Relaxed structures: I4/mmm In(001) on P-1 HfZrO4(001) [baddeleyite (001)]

5 cells of In(001) on 2 of HfZrO4(001), with [2-10] along [1-10]; the film is strained by −0.7% and −2.1% in the plane and +3.3% along its normal. The learned potential PET-MAD placed the film on the substrate, for up to three pairs of terminations. DFT then relaxed up to 6 Å on each side of the interface, with the rest of the substrate held and the rest of the film rigid, and the same atoms of each slab alone.

The strained slab of I4/mmm In(001) alone (In25), relaxed in r2SCAN+rVV10:
25
Lattice="-5.1058 5.1936 0 -5.1307 -5.1936 0 0 0 23.04" pbc="T T F"
In -6.422 -3.292 6.392
In -2.322 -1.215 6.392
In -5.391 -0.176 6.392
In -8.459 0.863 6.392
In -4.359 2.94 6.392
In -4.372 -2.253 8.902
In -7.44 -1.215 8.902
In -0.272 -0.176 8.902
In -3.341 0.863 8.902
In -6.409 1.901 8.902
In -6.416 -3.287 11.519
In -2.317 -1.21 11.519
In -5.385 -0.171 11.519
In -8.454 0.868 11.519
In -4.354 2.945 11.519
In -4.369 -2.256 13.914
In -7.437 -1.218 13.914
In -0.269 -0.179 13.914
In -3.338 0.86 13.914
In -6.406 1.898 13.914
In -6.419 -3.293 16.32
In -2.319 -1.215 16.32
In -5.388 -0.177 16.32
In -8.456 0.862 16.32
In -4.356 2.939 16.32

The interface (Hf16In25O64Zr16), relaxed in r2SCAN+rVV10:
121
Lattice="-5.1058 5.1936 0 -5.1307 -5.1936 0 0 0 46.08" pbc="T T F"
O -7.01 -1.061 6.923
O -1.892 -1.061 6.923
O -4.662 -3.581 7.244
O -4.649 1.612 7.244
Hf -3.125 -2.327 7.847
Hf -3.113 2.866 7.847
Zr -5.858 0.219 8.052
Zr -0.74 0.219 8.052
O -4.362 -1.016 8.588
O -4.349 4.178 8.588
O -7.433 1.336 8.983
O -2.315 1.336 8.983
O -7.093 -1.351 9.506
O -1.974 -1.351 9.506
O -5.138 -4.221 10.023
O -5.126 0.973 10.023
Zr -8.574 -0.189 10.416
Zr -3.456 -0.189 10.416
Hf -6.318 -2.779 10.799
Hf -6.305 2.415 10.799
O -4.654 -1.647 11.163
O -4.642 3.546 11.163
O -7.881 1.329 11.75
O -2.763 1.329 11.75
O -7.433 -1.22 12.067
O -2.314 -1.22 12.067
O -5.581 -3.424 12.738
O -5.569 1.769 12.738
Hf -3.854 -2.354 13.015
Hf -3.841 2.839 13.015
Zr -6.75 0.25 13.443
Zr -1.632 0.25 13.443
O -5.022 -0.838 13.718
O -5.01 4.355 13.718
O -8.329 1.379 14.43
O -3.211 1.379 14.43
O -7.831 -1.323 14.646
O -2.713 -1.323 14.646
O -6.02 0.894 15.358
O -0.902 0.894 15.358
Zr -9.411 -0.194 15.634
Zr -4.292 -0.194 15.634
Hf -7.201 -2.783 16.062
Hf -7.189 2.41 16.062
O -5.474 -1.713 16.339
O -5.461 3.48 16.339
O -8.753 1.296 17.042
O -3.635 1.296 17.042
O -8.27 -1.251 17.258
O -3.152 -1.251 17.258
O -6.444 -3.435 17.962
O -6.431 1.758 17.962
Hf -4.716 -2.366 18.239
Hf -4.704 2.828 18.239
Zr -7.612 0.239 18.667
Zr -2.494 0.239 18.667
O -5.885 -0.85 18.942
O -5.872 4.344 18.942
O -4.086 -3.826 19.654
O -4.074 1.368 19.654
O -8.694 -1.334 19.87
O -3.575 -1.334 19.87
O -6.883 0.883 20.582
O -1.764 0.883 20.582
Zr -5.155 -0.206 20.858
Zr -5.142 4.988 20.858
Hf -2.945 -2.794 21.285
Hf -2.933 2.399 21.285
O -6.336 -1.725 21.563
O -6.324 3.469 21.563
O -4.498 -3.92 22.242
O -4.486 1.276 22.248
O -4.017 -1.271 22.521
O -4.008 3.923 22.523
O -7.285 1.73 23.174
O -2.159 1.726 23.169
Hf -5.591 -2.373 23.483
Hf -5.585 2.819 23.48
Zr -8.47 0.231 23.886
Zr -3.344 0.234 23.897
O -6.747 -0.868 24.191
O -1.646 -0.9 24.227
O -4.878 -3.822 24.813
O -4.891 1.375 24.823
O -4.443 -1.325 25.218
O -4.441 3.88 25.226
O -7.651 0.956 25.801
O -2.527 0.963 25.765
Zr -6.021 -0.202 26.149
Zr -0.94 -0.214 26.186
Hf -3.748 -2.83 26.468
Hf -3.737 2.388 26.46
O -7.149 -1.74 26.85
O -2.184 -1.607 26.971
O -5.137 -4.011 27.371
O -4.931 1.022 27.371
In -6.083 -2.474 28.781
In -4.434 3.814 29.189
In -2.291 -1.334 29.439
In -4.958 0.208 29.493
In -7.904 1.012 29.845
In -2.536 1.522 30.907
In -5.052 -4.979 31.994
In -5.358 2.331 31.998
In -3.843 -1.931 32.224
In -6.785 -0.775 32.162
In -5.87 -2.781 34.623
In -1.77 -0.704 34.623
In -4.839 0.335 34.623
In -7.907 1.373 34.623
In -3.808 3.451 34.623
In -4.854 -4.867 37.017
In -3.823 -1.751 37.017
In -6.891 -0.712 37.017
In -2.792 1.365 37.017
In -5.86 2.404 37.017
In -5.872 -2.787 39.424
In -1.773 -0.71 39.424
In -4.841 0.329 39.424
In -7.91 1.368 39.424
In -3.81 3.445 39.424
